Relaxed crystal structures

Be2SiTe4 (I-42m), relaxed in r2SCAN+rVV10:
{"group": "I-42m", "cell": {"a": 5.764, "c": 11.642}, "sites": [["Si", "2a", 0, 0, 0], ["Be", "4c", 0, 0.5, 0], ["Te", "8i", 0.25, 0.25, 0.1251]]}

Nb2SiTe4 (C2/c), no spin, relaxed in r2SCAN+rVV10:
{"group": "C2/c", "cell": {"a": 15.129, "b": 7.921, "c": 6.359, "beta": 106.32}, "sites": [["Si", "4c", 0.25, 0.25, 0], ["Nb", "8f", 0.2503, 0.4118, 0.6037], ["Te", "8f", 0.3798, 0.3588, 0.3625], ["Te", "8f", 0.1208, 0.36, 0.19]]}
